Relaxed point defects in MgK2O2 (Ibam)

Each is one defect in a periodic cell, named by the atoms that it adds and removes. Nearby atoms may have rearranged, and its site needn't be the most stable one. Unless it was free, the lattice is the bulk crystal's, which may come from another functional.

One Mg vacancy (K20Mg9O20, charge -2), relaxed in r2SCAN:
49
Lattice="2.9867 -5.2076 8.1197 2.9867 5.2076 8.1197 -8.96 -5.2076 2.7066" pbc="T T T"
K -1.698 -1.426 2.364
K -5.181 -3.51 2.676
Mg 0.043 -0.025 4.162
K -7.286 -3.8 4.95
K -3.599 -1.628 5.157
O -4.087 -4.206 5.431
O -1.052 -1.045 5.495
O 1.084 0.897 5.594
O -7.77 -6.34 5.725
K -0.597 -3.601 5.785
Mg -2.984 -5.166 6.767
Mg -0.028 -0.11 6.861
K -5.377 -3.598 7.737
O 1.799 4.073 7.81
O -4.917 -1.043 8.047
K 2.267 1.529 7.99
O -4.055 -6.129 8.118
O -1.883 -4.204 8.103
K -6.731 -6.914 8.152
O -1.115 0.931 8.156
O 1.046 -1.055 8.252
K -2.367 -1.627 8.361
K 1.309 -3.799 8.577
Mg -2.984 -5.107 9.445
Mg -0.038 0.012 9.523
O -4.887 -9.236 10.447
O -1.877 -6.114 10.745
K -5.204 -6.684 10.757
O -4.007 -4.143 10.839
O 1.021 1.065 10.818
K -0.791 -3.513 10.859
K 2.221 -1.474 10.895
O -1.111 -0.907 10.907
K 3.713 1.529 10.953
O 1.904 -4.027 11.205
K -4.26 -1.429 11.165
Mg -2.946 -5.197 12.131
Mg -0.003 0.097 12.209
O -4.028 -6.265 13.403
O 4.89 0.895 13.351
O -1.869 -4.279 13.498
K 3.745 -1.703 13.503
K -2.178 -1.627 13.514
O 1.07 -0.925 13.535
K 0.812 -3.617 13.595
Mg -2.953 -5.321 14.794
K -0.811 -3.614 16.177
K 2.179 -1.623 16.264
Mg -3.032 -5.231 17.494

One Mg vacancy (K20Mg9O20, charge -1, atomic moments summing to 0.8 μB), loosely relaxed in r2SCAN:
49
Lattice="2.9867 -5.2076 8.1197 2.9867 5.2076 8.1197 -8.96 -5.2076 2.7066" pbc="T T T"
K -1.788 -1.446 2.423
K -5.151 -3.51 2.68
Mg 0.042 -0.013 4.175
K -7.188 -3.77 5.002
K -3.621 -1.631 5.202
O -4.091 -4.22 5.433
O -1.048 -1.035 5.47
O 1.091 0.907 5.576
O -7.815 -6.315 5.685
K -0.633 -3.604 5.745
Mg -2.984 -5.184 6.768
Mg -0.03 -0.1 6.853
K -5.342 -3.603 7.778
O 1.845 4.103 7.853
K 2.274 1.512 8.003
O -4.049 -6.153 8.129
O -1.877 -4.217 8.1
O -4.922 -1.035 8.063
O -1.108 0.942 8.147
K -6.72 -6.902 8.152
O 1.049 -1.049 8.235
K -2.348 -1.629 8.323
K 1.204 -3.762 8.534
Mg -2.976 -5.12 9.449
Mg -0.043 0.007 9.516
O -4.924 -9.259 10.5
K -5.203 -6.668 10.777
O -1.865 -6.119 10.757
O -4.002 -4.149 10.843
O 1.02 1.06 10.811
K -0.814 -3.512 10.856
K 2.216 -1.464 10.877
O -1.121 -0.914 10.897
K 3.708 1.517 10.937
K -4.169 -1.452 11.111
O 1.939 -4.048 11.156
Mg -2.94 -5.201 12.14
Mg -0.008 0.086 12.202
O -4.033 -6.26 13.417
O 4.883 0.906 13.367
O -1.874 -4.265 13.506
K 3.732 -1.694 13.498
K -2.17 -1.623 13.516
O 1.062 -0.946 13.524
K 0.797 -3.626 13.584
Mg -2.954 -5.309 14.797
K -0.793 -3.625 16.184
K 2.166 -1.622 16.263
Mg -3.027 -5.221 17.475

One interstitial O atom (K20Mg10O21, charge -2), loosely relaxed in r2SCAN:
51
Lattice="2.9867 -5.2076 8.1197 2.9867 5.2076 8.1197 -8.96 -5.2076 2.7066" pbc="T T T"
Mg 0.024 -0.007 1.372
K -2.455 -1.495 2.728
Mg 0.119 0.018 4.056
O -4.315 -4.503 5.221
K -6.749 -3.378 5.192
O -7.823 -6.188 5.407
O -0.977 -0.97 5.383
O 1.169 0.97 5.449
K -0.848 -3.6 5.453
K -3.766 -1.888 5.537
Mg -3.136 -5.265 6.644
Mg 0.081 -0.029 6.746
O -2.463 -3.76 7.564
O -3.954 -6.243 8.148
K -5.084 -3.628 8.109
O -4.966 -0.968 8.137
O 1.187 -0.92 8.101
O -1.031 0.954 8.05
K 2.367 1.56 8.062
O 2.069 4.113 8.143
K -6.671 -6.804 8.194
K 0.597 -3.595 8.205
K -2.273 -1.43 8.197
Mg 0.054 0.03 9.411
Mg -2.712 -5.19 9.462
O -0.826 -5.162 9.469
K -5.015 -6.822 10.744
K 2.177 -1.565 10.664
O -1.013 -1.047 10.659
K -2.219 1.376 10.721
O -4.89 -9.456 10.815
O -3.905 -4.202 10.83
K -3.774 -1.628 10.799
O 1.004 1.01 10.823
O 2.132 -4.117 10.883
K 3.585 1.69 10.91
K -0.608 -3.516 11.233
O -2.401 -6.706 11.35
Mg -0.056 -0.085 12.091
Mg -3.065 -5.221 12.303
K 3.772 -1.648 13.333
O 1.015 -1.045 13.446
K -2.329 -1.709 13.505
O -1.874 -4.278 13.631
O 4.884 1.037 13.623
O -4.283 -5.961 13.706
K 0.855 -3.682 13.686
Mg -3.026 -5.138 14.959
K 2.421 -1.691 15.91
K -0.756 -3.602 16.287
Mg -3.015 -5.211 17.633

One interstitial O atom (K20Mg10O21, charge -1, atomic moments summing to 0.9 μB), loosely relaxed in r2SCAN:
51
Lattice="2.9867 -5.2076 8.1197 2.9867 5.2076 8.1197 -8.96 -5.2076 2.7066" pbc="T T T"
Mg 0.036 -0.008 1.367
K -5.215 -3.758 2.64
K -2.372 -1.52 2.611
Mg 0.07 0.001 4.059
O -4.206 -4.374 5.317
K -6.748 -3.482 5.295
O -7.829 -6.181 5.415
K -3.771 -1.744 5.425
O -1.016 -0.986 5.393
O 1.128 0.97 5.441
K -0.826 -3.608 5.479
Mg -3.087 -5.276 6.688
Mg 0.058 -0.044 6.755
O -2.257 -3.944 7.793
O -3.995 -6.246 8.143
K -5.088 -3.627 8.093
O -4.946 -0.978 8.125
O 1.15 -0.956 8.12
O -1.057 0.935 8.065
K 2.328 1.56 8.068
O 2.025 4.144 8.147
K -6.692 -6.818 8.186
K 0.703 -3.602 8.221
K -2.27 -1.481 8.159
O -0.913 -5.159 9.406
Mg 0.03 0.019 9.432
Mg -2.82 -5.223 9.482
K 2.18 -1.577 10.721
O -1.054 -0.997 10.727
O -4.893 -9.446 10.817
K -5.057 -6.823 10.795
O -3.968 -4.202 10.825
K -3.771 -1.622 10.805
O 1.024 1.012 10.817
O 2.049 -4.169 10.859
K 3.631 1.663 10.907
O -2.236 -6.52 11.159
K -0.681 -3.474 11.208
Mg -0.039 -0.03 12.123
Mg -3.065 -5.201 12.267
K 3.803 -1.634 13.333
K -2.293 -1.636 13.528
O 1.017 -1.041 13.462
O -4.21 -6.053 13.648
O -1.909 -4.239 13.595
O 4.882 1.002 13.594
K 0.83 -3.685 13.658
Mg -3.011 -5.161 14.933
K 2.377 -1.751 15.856
K -0.77 -3.613 16.282
Mg -3.008 -5.221 17.621

One interstitial Mg atom (K20Mg11O20, charge +2), relaxed in r2SCAN:
51
Lattice="2.9867 -5.2076 8.1197 2.9867 5.2076 8.1197 -8.96 -5.2076 2.7066" pbc="T T T"
Mg -0.169 0.045 1.346
K -5.245 -3.47 2.607
O 0.94 -0.919 2.639
K -2.066 -1.991 3.127
Mg -0.137 -0.03 4.027
K -0.71 -3.779 5.336
O 0.887 1.055 5.31
K -6.648 -3.685 5.371
O -0.966 -1.136 5.449
O -3.865 -4.153 5.499
K -3.706 -1.584 5.607
Mg -2.84 -5.235 6.783
Mg -0.002 -0.002 6.752
K 0.95 -3.193 7.722
K -6.774 -6.743 8.027
K -5.291 -3.686 8.149
O 1.219 -0.754 8.095
O -1.211 0.791 8.108
O -3.917 -6.129 8.169
O -1.439 -4.455 8.207
K -2.23 -1.725 8.236
O -5.071 -1.071 8.238
K 2.271 1.74 8.208
Mg -2.81 -5.165 9.463
Mg 0.004 -5.223 9.464
Mg 0.007 0.025 9.467
O -1.461 -5.984 10.694
O 1.447 -4.458 10.723
K 2.24 -1.727 10.703
O -5.147 -9.377 10.818
K -5.131 -6.669 10.786
O -3.801 -4.171 10.82
O -1.208 -0.758 10.835
O 1.223 0.794 10.823
K 3.941 1.584 10.783
K -3.822 -1.462 10.857
K -0.942 -3.197 11.208
Mg -2.773 -5.208 12.161
Mg 0.012 0 12.177
K 3.717 -1.584 13.334
O -3.881 -6.28 13.4
O 4.891 0.997 13.436
O 0.979 -1.131 13.481
O -1.89 -4.212 13.613
K 0.723 -3.779 13.59
K -2.173 -1.536 13.613
Mg -2.981 -5.276 14.877
K 2.065 -1.992 15.811
K -0.943 -3.624 16.266
O 4.454 -0.775 16.353
Mg -3.189 -5.205 17.598

O in place of one K atom (K19Mg10O21, charge -1), loosely relaxed in r2SCAN:
50
Lattice="2.9867 -5.2076 8.1197 2.9867 5.2076 8.1197 -8.96 -5.2076 2.7066" pbc="T T T"
Mg -0.039 0.076 1.356
K -2.195 -1.568 2.678
O -7.5 -4.496 2.787
K -5.034 -3.471 2.802
Mg 0.028 0.006 4.079
K -0.779 -3.478 5.345
O -7.975 -6.198 5.373
O -4.005 -4.153 5.357
K -6.686 -3.665 5.424
K -3.781 -1.519 5.429
O -1.181 -0.866 5.388
O 1.108 0.957 5.449
Mg -2.977 -5.094 6.754
Mg -0.089 0.054 6.754
O -4.022 -6.155 8.014
K 0.612 -3.616 8.092
O 0.829 -1.021 8.098
O -4.867 -0.857 8.14
O -1.077 1.09 8.144
K 2.149 1.611 8.122
O 1.926 4.287 8.126
O -2.028 -4.113 8.177
K -5.205 -3.499 8.165
K -2.245 -1.505 8.173
K -6.44 -6.829 8.84
Mg -3.078 -5.241 9.476
Mg -0.055 0.013 9.488
K 2.674 -1.638 9.9
O -5.66 -8.724 10.673
O -1.849 -6.101 10.778
O -4.18 -4.303 10.832
K -0.781 -3.547 10.825
O 1.094 0.972 10.789
K 3.788 1.592 10.84
O 1.962 -4.138 10.865
O -1.125 -0.927 10.857
K -3.715 -1.732 10.959
Mg -3.034 -5.262 12.132
Mg 0.067 -0.045 12.17
K 3.623 -1.614 13.156
O -1.981 -4.144 13.448
O 4.819 0.977 13.44
K 0.714 -3.49 13.478
O -3.875 -6.281 13.583
O 1.115 -0.89 13.6
K -2.334 -1.541 13.793
Mg -2.939 -5.138 14.87
K 2.237 -1.511 16.121
K -0.727 -3.523 16.434
Mg -3.075 -5.154 17.55

O in place of one K atom (K19Mg10O21, charge -3), loosely relaxed in r2SCAN:
50
Lattice="2.9867 -5.2076 8.1197 2.9867 5.2076 8.1197 -8.96 -5.2076 2.7066" pbc="T T T"
Mg 0.001 -0.22 1.362
O -7.735 -4.766 2.745
K -5.134 -3.48 2.756
K -2.157 -1.669 2.751
O 0.892 -1.144 2.835
Mg -0.025 0.054 4.085
K -7.002 -3.449 4.958
O -3.917 -4.082 5.303
K -0.565 -3.373 5.366
K -3.877 -1.422 5.352
O -1.307 -0.782 5.361
O 1.038 0.948 5.497
Mg -2.885 -5.054 6.713
Mg -0.197 0.047 6.747
O -4.015 -6.171 7.812
K -5.259 -3.615 7.89
O 0.671 -1.115 8.043
O -4.907 -1.024 8.043
K 2.19 1.491 8.018
K -2.298 -1.625 8.075
O 1.816 4.097 8.145
O -1.931 -4.186 8.157
K 0.726 -3.75 8.232
O -1.196 1.04 8.158
K -6.309 -6.804 9.052
Mg -0.112 -0.029 9.462
Mg -3.298 -5.561 9.573
K 2.586 -1.592 9.879
O 2.066 -4.167 10.718
O 1.147 0.919 10.666
K 3.846 1.531 10.686
O -4.278 -6.951 10.802
O -1.666 -6.097 10.814
O -4.15 -4.17 10.761
K -0.945 -3.649 10.89
K -3.504 -1.764 10.897
O -1.04 -0.957 10.901
Mg -3.332 -5.585 11.99
Mg 0.147 0.004 12.135
K 3.672 -1.629 13.302
O -2.087 -4.116 13.472
O 1.221 -0.82 13.547
K 0.505 -3.379 13.729
K -2.41 -1.456 13.75
O 5.001 1.012 13.705
O -4.068 -6.17 13.755
Mg -2.968 -5.087 14.92
K 2.164 -1.53 16.248
K -0.968 -3.479 16.73
Mg -2.974 -5.434 17.626

O in place of one K atom (K19Mg10O21, charge -2, atomic moments summing to 0.9 μB), relaxed in r2SCAN:
50
Lattice="2.9867 -5.2076 8.1197 2.9867 5.2076 8.1197 -8.96 -5.2076 2.7066" pbc="T T T"
Mg -0.091 0.004 1.357
K -2.239 -1.665 2.652
K -5.41 -3.489 2.769
Mg 0.019 -0.099 4.07
O -7.953 -6.226 5.337
K -3.807 -1.574 5.349
O -4.016 -4.201 5.358
K -0.729 -3.565 5.395
O -1.189 -0.974 5.359
O 1.095 0.863 5.441
K -6.687 -3.762 5.534
Mg -2.971 -5.199 6.715
Mg -0.102 -0.063 6.737
O -3.988 -6.292 7.937
O -1.99 -4.274 8.126
O 0.706 -1.177 8.113
O -1.113 1.002 8.088
K 2.258 1.444 8.138
O 1.863 4.159 8.147
K 0.612 -3.753 8.223
K -5.143 -3.595 8.245
K -2.249 -1.688 8.173
O -4.87 -0.957 8.206
K -6.244 -7.01 9.129
Mg -3.154 -5.366 9.512
Mg -0.097 -0.022 9.469
K 2.724 -1.776 9.836
O 1.129 0.908 10.735
O -5.129 -9.345 10.819
O -1.832 -6.189 10.797
O -4.762 -5.657 10.831
O -3.655 -3.79 10.796
K -0.981 -3.564 10.848
O -1.187 -0.883 10.849
K 3.845 1.558 10.809
O 1.906 -4.245 10.877
K -3.749 -1.31 10.901
Mg -3.151 -5.375 12.095
Mg 0.045 -0.035 12.127
K 3.601 -1.698 13.191
K 0.732 -3.574 13.358
O -1.98 -4.27 13.516
O 1.095 -0.96 13.514
O 4.839 0.9 13.493
O -3.866 -6.402 13.664
K -2.342 -1.66 13.746
Mg -2.941 -5.259 14.911
K 2.184 -1.61 16.137
K -0.741 -3.661 16.209
Mg -3.098 -5.249 17.599

O in place of one Mg atom (K20Mg9O21, charge +2), loosely relaxed in r2SCAN:
50
Lattice="2.9867 -5.2076 8.1197 2.9867 5.2076 8.1197 -8.96 -5.2076 2.7066" pbc="T T T"
O -0.315 -0.17 1.372
K -5.041 -3.551 2.641
K -2.268 -1.699 2.767
Mg 0.084 -0.146 4.001
K -6.915 -3.752 5.033
O -4.049 -4.251 5.337
O -1.114 -0.976 5.298
O 0.908 1.044 5.312
K -0.803 -3.586 5.389
K -3.736 -1.655 5.533
O -7.553 -6.336 5.738
Mg -2.983 -5.155 6.746
Mg -0.048 -0.019 6.697
K -5.405 -3.67 7.789
O 1.151 -0.893 8.024
K 2.313 1.633 8.004
O -4.031 -6.125 8.126
O -1.923 -4.162 8.095
K 0.699 -3.454 8.081
O -1.069 0.971 8.076
K -6.679 -6.893 8.199
O -5.101 -1.114 8.278
K -2.422 -1.569 8.381
Mg 0.04 -0.009 9.401
Mg -3.016 -5.087 9.476
O -4.657 -9.28 10.527
O 1.962 -4.538 10.462
K 2.244 -1.608 10.734
K -5.124 -6.731 10.778
O -1.921 -6.131 10.793
K -0.831 -3.614 10.84
O -0.993 -1.031 10.755
O 1.109 0.933 10.778
O -3.995 -4.152 10.927
K 3.783 1.549 10.852
K -3.874 -1.453 11.162
Mg 0.018 -0.041 12.132
Mg -2.957 -5.24 12.235
K 3.688 -1.588 13.485
O 1.039 -1.012 13.531
O -4.069 -6.251 13.55
K 0.779 -3.646 13.595
K -2.031 -1.724 13.626
O 4.828 0.917 13.618
O -1.894 -4.351 13.655
Mg -3.039 -5.303 14.972
K -0.746 -3.584 16.208
K 2.098 -1.584 16.264
O 4.796 -0.68 16.539
Mg -2.963 -5.105 17.671

O in place of one Mg atom (K20Mg9O21, charge -2), loosely relaxed in r2SCAN:
50
Lattice="2.9867 -5.2076 8.1197 2.9867 5.2076 8.1197 -8.96 -5.2076 2.7066" pbc="T T T"
K -5.157 -3.525 2.657
K -2.167 -1.521 2.978
Mg 0.109 0.019 4.144
K -7.123 -3.724 4.99
O -4.062 -4.172 5.44
O -1.032 -1.054 5.423
K -3.649 -1.601 5.568
O 1.079 0.912 5.659
O -7.583 -6.215 5.8
K -0.474 -3.57 5.958
Mg -2.952 -5.135 6.769
Mg -0.061 -0.153 6.857
O 1.83 4.044 7.376
K -5.353 -3.605 7.881
O -4.887 -0.983 7.887
O -4.023 -6.122 8.104
O -1.861 -4.186 8.12
K 2.21 1.468 8.055
K -6.678 -6.846 8.163
O 1.017 -1.115 8.245
O -1.152 0.875 8.164
K -2.446 -1.663 8.649
K 1.495 -3.944 8.682
O 1.826 3.878 8.862
Mg -2.956 -5.118 9.425
Mg -0.057 -0.029 9.52
O -4.83 -9.266 10.421
K -5.169 -6.701 10.735
O -1.891 -6.124 10.74
O -4.008 -4.108 10.761
K -0.72 -3.503 10.823
K 2.215 -1.405 10.77
O 1.005 1.038 10.789
O -1.092 -0.914 10.944
K 3.62 1.721 10.981
O 2.007 -3.912 11.26
K -4.464 -1.407 11.32
Mg -2.948 -5.141 12.078
Mg 0.031 0.116 12.222
O -4.067 -6.173 13.345
K 3.714 -1.749 13.256
O -1.828 -4.243 13.416
K -2.108 -1.609 13.479
K 0.872 -3.564 13.575
O 1.118 -0.879 13.55
Mg -2.977 -5.219 14.688
O -4.016 -4.225 15.993
K -0.736 -3.545 16.102
K 2.284 -1.65 16.254
Mg -2.891 -5.12 17.314

O in place of one Mg atom (K20Mg9O21, charge +1, atomic moments summing to 0.8 μB), relaxed in r2SCAN:
50
Lattice="2.9867 -5.2076 8.1197 2.9867 5.2076 8.1197 -8.96 -5.2076 2.7066" pbc="T T T"
O -0.306 -0.146 1.375
K -5.032 -3.542 2.642
K -2.264 -1.692 2.768
Mg 0.088 -0.137 4.01
K -6.894 -3.739 5.055
O -4.057 -4.25 5.334
O -1.103 -0.983 5.302
O 0.926 1.041 5.316
K -0.813 -3.601 5.387
K -3.743 -1.654 5.529
O -7.564 -6.347 5.726
Mg -2.99 -5.166 6.743
Mg -0.044 -0.005 6.703
K -5.38 -3.666 7.806
O 1.149 -0.897 8.028
K 2.302 1.631 8.004
O -4.038 -6.135 8.128
O -1.92 -4.171 8.089
K 0.687 -3.463 8.079
O -1.083 0.972 8.079
K -6.675 -6.88 8.196
O -5.09 -1.104 8.282
K -2.41 -1.582 8.371
Mg 0.033 -0.004 9.403
Mg -3.011 -5.097 9.476
O -4.665 -9.279 10.539
O 1.962 -4.52 10.479
K 2.228 -1.609 10.734
K -5.12 -6.712 10.784
O -1.911 -6.134 10.8
K -0.836 -3.621 10.841
O -1.008 -1.033 10.752
O 1.11 0.934 10.777
K 3.78 1.53 10.843
O -4.002 -4.154 10.923
K -3.872 -1.472 11.146
Mg 0.011 -0.045 12.132
Mg -2.955 -5.24 12.236
K 3.689 -1.591 13.464
O 1.041 -1.018 13.523
O -4.08 -6.251 13.552
K 0.781 -3.645 13.601
K -2.022 -1.723 13.613
O 4.827 0.928 13.617
O -1.888 -4.345 13.657
Mg -3.038 -5.302 14.967
K -0.753 -3.584 16.206
K 2.095 -1.579 16.258
O 4.802 -0.68 16.546
Mg -2.973 -5.106 17.664

O in place of one Mg atom (K20Mg9O21, charge -1, atomic moments summing to 0.8 μB), loosely relaxed in r2SCAN:
50
Lattice="2.9867 -5.2076 8.1197 2.9867 5.2076 8.1197 -8.96 -5.2076 2.7066" pbc="T T T"
K -5.154 -3.532 2.67
K -2.216 -1.545 2.984
Mg 0.075 0.007 4.154
K -7.119 -3.695 4.998
O -4.056 -4.185 5.439
O -1.049 -1.039 5.419
K -3.686 -1.601 5.577
O 1.081 0.921 5.597
O -7.645 -6.229 5.762
K -0.548 -3.577 5.876
Mg -2.942 -5.156 6.766
Mg -0.055 -0.132 6.839
O 1.882 4.038 7.45
K -5.33 -3.604 7.891
O -4.895 -0.986 7.935
O -4.03 -6.12 8.104
O -1.836 -4.213 8.118
O -1.122 0.907 8.141
K 2.223 1.461 8.074
K -6.676 -6.86 8.175
O 1.029 -1.09 8.219
K 1.405 -3.841 8.58
K -2.398 -1.663 8.564
O 1.925 3.961 8.891
Mg -2.958 -5.122 9.432
Mg -0.059 -0.022 9.508
O -4.825 -9.245 10.456
K -5.141 -6.688 10.747
O -1.906 -6.13 10.761
O -4.001 -4.099 10.775
K -0.765 -3.521 10.815
K 2.2 -1.43 10.778
O 1.013 1.029 10.782
O -1.099 -0.926 10.923
K 3.624 1.654 10.963
O 1.977 -3.994 11.185
K -4.291 -1.405 11.243
Mg -2.958 -5.145 12.104
Mg 0.024 0.099 12.21
K 3.725 -1.702 13.305
O -4.085 -6.163 13.385
O -1.855 -4.234 13.456
K -2.096 -1.609 13.498
O 1.104 -0.92 13.532
K 0.838 -3.589 13.559
Mg -2.989 -5.219 14.73
O -4.04 -4.236 16.054
K -0.709 -3.541 16.125
K 2.284 -1.637 16.292
Mg -2.862 -5.094 17.351

K in place of one O atom (K21Mg10O19, charge +1), relaxed in r2SCAN:
50
Lattice="2.9867 -5.2076 8.1197 2.9867 5.2076 8.1197 -8.96 -5.2076 2.7066" pbc="T T T"
Mg 0.006 0.041 1.399
K -2.143 -1.587 2.732
K -4.863 -3.241 3.148
Mg 0.012 -0.011 4.095
K -0.866 -3.621 5.36
O -1.08 -0.984 5.427
O -7.92 -6.214 5.456
O -3.901 -4.074 5.451
K -3.786 -1.395 5.462
O 1.056 0.976 5.457
K -6.681 -3.572 5.677
Mg -2.992 -5.159 6.812
Mg -0.037 0.017 6.789
K -2.043 -1.863 7.828
K -6.862 -6.907 8.112
O -4.174 -6.045 8.122
K 0.741 -3.657 8.068
O -4.892 -0.881 8.06
O -1.097 0.997 8.146
O -1.858 -4.311 8.164
O 0.951 -1.033 8.154
K 2.11 1.57 8.17
O 1.992 4.204 8.16
K -5.222 -3.532 8.293
Mg -3 -5.219 9.485
Mg -0.043 -0.012 9.512
K -3.069 0.132 9.535
K -5.31 -6.745 10.709
K -0.787 -3.536 10.729
K 2.257 -1.642 10.677
O -4.188 -4.346 10.8
O 1.058 0.937 10.848
O -1.826 -6.014 10.858
O 1.906 -4.234 10.881
O -1.167 -0.92 10.894
K 3.686 1.542 10.882
K -3.868 -1.964 11.278
Mg -3.043 -5.177 12.166
Mg 0.012 -0.035 12.219
K 0.776 -3.644 13.278
K 3.595 -1.64 13.449
O -4.037 -6.22 13.511
O -2.112 -4.051 13.504
O 4.709 0.871 13.503
K -2.242 -1.377 13.609
O 0.945 -1.074 13.606
Mg -3.068 -5.163 14.861
K -0.772 -3.229 15.673
K 2.274 -1.592 16.257
Mg -3.115 -5.254 17.523

K in place of one O atom (K21Mg10O19, charge +3), relaxed in r2SCAN:
50
Lattice="2.9867 -5.2076 8.1197 2.9867 5.2076 8.1197 -8.96 -5.2076 2.7066" pbc="T T T"
Mg -0.088 -0.143 1.602
K -2.163 -1.604 2.922
K -4.73 -3.197 3.208
Mg 0.116 0.063 4.171
K -0.932 -3.615 5.402
O -1.043 -0.954 5.394
O -7.821 -6.158 5.492
O -3.924 -4.094 5.505
K -3.77 -1.417 5.57
O 1.115 1.01 5.555
K -6.612 -3.54 5.761
Mg -3.013 -5.211 6.839
Mg -0.063 0.023 6.823
K 0.753 -3.663 8.01
K -2.086 -1.819 7.965
K -6.849 -6.936 8.061
O -1.826 -4.333 8.134
O -4.851 -0.886 8.057
O -4.139 -6.127 8.221
O 0.917 -1.042 8.203
O -1.16 0.988 8.172
K 2.097 1.54 8.177
O 2.221 4.251 8.191
K -5.156 -3.609 8.315
Mg -2.927 -5.236 9.496
Mg -0.12 0.015 9.534
K -3.24 0.429 9.58
K -0.829 -3.425 10.619
K 2.231 -1.514 10.567
K -5.311 -6.658 10.652
O -4.154 -4.357 10.794
O -1.743 -5.984 10.874
O 2.072 -4.113 10.862
O -1.341 -0.809 10.882
O 0.994 0.941 10.887
K 3.683 1.552 10.895
K -3.864 -1.963 11.169
Mg -2.997 -5.167 12.161
Mg -0.058 -0.067 12.245
K 0.688 -3.759 13.062
K 3.359 -1.716 13.247
O -4.025 -6.233 13.475
O -2.107 -4.046 13.502
O 4.695 0.817 13.519
K -2.231 -1.421 13.572
O 0.802 -1.192 13.608
Mg -3.051 -5.144 14.814
K -0.55 -3.152 15.442
K 2.343 -1.62 16.27
Mg -3.292 -5.591 17.312

K in place of one Mg atom (K21Mg9O20, charge -1), loosely relaxed in r2SCAN:
50
Lattice="2.9867 -5.2076 8.1197 2.9867 5.2076 8.1197 -8.96 -5.2076 2.7066" pbc="T T T"
K -0.004 0.118 1.351
K -5.248 -3.499 2.642
K -2.175 -1.491 2.721
Mg 0.048 -0.043 4.278
K -0.765 -3.636 5.294
K -3.722 -1.594 5.405
O -4.088 -4.184 5.453
K -6.705 -3.682 5.559
O -1.052 -1.063 5.599
O 1.159 0.89 5.636
O -7.711 -6.321 5.844
Mg -2.984 -5.162 6.765
Mg 0.032 -0.083 6.907
O 1.739 4.091 7.681
O -4.921 -1.063 7.928
K 0.733 -3.682 7.959
O -3.992 -6.168 8.127
O -1.882 -4.184 8.078
K -2.253 -1.596 8.13
K -6.66 -6.931 8.212
K -5.208 -3.637 8.23
O -1.065 0.961 8.18
K 2.172 1.586 8.152
O 1.043 -1.063 8.303
Mg -2.916 -5.157 9.437
Mg -0.048 0.012 9.557
O -4.808 -9.272 10.264
K -5.18 -6.754 10.81
O -1.817 -6.114 10.759
O -4.001 -4.161 10.776
K -3.8 -1.491 10.817
K 2.193 -1.545 10.84
K 3.805 1.589 10.787
K -0.721 -3.499 10.883
O -1.168 -0.907 10.891
O 1.015 1.048 10.871
O 1.823 -4.062 11.389
Mg -2.937 -5.194 12.092
Mg -0.069 0.052 12.211
O -4.03 -6.269 13.346
O 4.814 0.891 13.309
K 3.677 -1.727 13.435
O -1.923 -4.245 13.469
O 1.01 -0.956 13.521
K -2.169 -1.636 13.587
K 0.781 -3.615 13.67
Mg -3.02 -5.288 14.742
K -0.782 -3.619 16.1
K 2.172 -1.638 16.183
Mg -3.032 -5.253 17.371

Mg in place of one O atom (K20Mg11O19, charge +2), relaxed in r2SCAN:
50
Lattice="2.9867 -5.2076 8.1197 2.9867 5.2076 8.1197 -8.96 -5.2076 2.7066" pbc="T T T"
Mg 0.005 -0.039 1.446
K -2.159 -1.645 2.814
O 1.03 -0.995 2.808
K -5.169 -3.187 3.244
Mg -0.038 0.026 4.117
K -0.801 -3.719 5.319
O -3.953 -4.04 5.449
K -3.734 -1.401 5.426
O -1.075 -1.053 5.39
O 0.916 1.06 5.531
K -6.728 -3.618 5.764
Mg -3.015 -5.186 6.754
Mg -0.162 -0.01 6.788
K -1.993 -2.04 7.738
K -6.917 -6.847 8.128
O -4.251 -5.937 8.105
O -1.776 -4.462 8.091
K 0.805 -3.716 8.085
O 0.862 -1.027 8.14
O 2.168 4.198 8.087
O -4.413 -0.676 8.211
O -1.434 0.808 8.177
K 2.138 1.523 8.167
K -5.192 -3.426 8.312
Mg -2.89 0.062 9.327
Mg -2.997 -5.219 9.464
Mg -0.131 -0.013 9.471
K -5.354 -6.744 10.721
K -0.805 -3.468 10.736
O -1.55 -0.694 10.69
O -1.791 -5.997 10.826
O -4.173 -4.374 10.828
O 1.906 -4.227 10.829
K 2.299 -1.608 10.822
O 0.986 0.896 10.781
K 3.769 1.528 10.886
K -3.926 -1.942 11.241
Mg -0.153 0.05 12.145
Mg -2.987 -5.185 12.176
K 0.74 -3.652 13.323
O 0.821 -1.074 13.437
O -2.04 -4.037 13.479
O -3.87 -6.256 13.611
K 3.63 -1.524 13.627
K -2.3 -1.382 13.599
O 4.963 0.887 13.562
Mg -2.873 -5.142 14.897
K -0.848 -3.123 15.708
K 2.263 -1.713 16.401
Mg -2.815 -5.157 17.588

Mg in place of one O atom (K20Mg11O19, charge -2, atomic moments summing to 0.9 μB), loosely relaxed in r2SCAN:
50
Lattice="2.9867 -5.2076 8.1197 2.9867 5.2076 8.1197 -8.96 -5.2076 2.7066" pbc="T T T"
Mg -0.039 -0.043 1.435
K -4.617 -3.45 2.696
K -2.138 -1.705 2.801
O 0.997 -1.104 2.793
Mg 0.012 -0.082 4.118
O -3.722 -4.081 5.251
K -0.769 -3.519 5.431
K -3.782 -1.511 5.44
O -1.208 -0.953 5.429
O 1.04 0.931 5.477
K -6.435 -3.489 5.73
Mg -2.915 -5.126 6.686
Mg -0.13 -0.034 6.756
O -4.12 -6.099 7.82
O -5.064 -1.15 7.936
O 0.747 -1.194 8.025
O -1.953 -4.286 8.149
K 0.726 -3.732 8.054
K 1.805 1.789 8.082
O 1.861 4.245 8.121
K -2.345 -1.651 8.176
O -0.982 1.029 8.164
K -6.623 -6.98 8.382
K -5.171 -3.69 8.412
K 3.164 -0.639 8.683
Mg -3.086 -5.515 9.453
Mg -0.032 -0.165 9.451
K -0.884 -3.659 10.593
O -3.964 -4.243 10.745
O 1.221 0.787 10.661
Mg -4.582 -8.552 10.79
O -1.664 -6.08 10.808
K 3.781 1.571 10.843
K 2.2 -1.979 10.914
O -0.938 -1.102 10.9
O 1.753 -4.457 10.953
K -3.602 -1.686 11.025
Mg -2.963 -5.308 12.102
Mg 0.191 -0.084 12.132
K 0.639 -3.63 13.248
K 3.755 -1.632 13.446
O -4.132 -6.127 13.513
O -1.997 -4.194 13.486
O 1.172 -1.031 13.543
O 4.741 0.845 13.47
K -2.241 -1.505 13.593
Mg -3.06 -5.184 14.828
K -0.603 -3.519 15.907
K 2.19 -1.544 16.174
Mg -3.01 -5.308 17.5
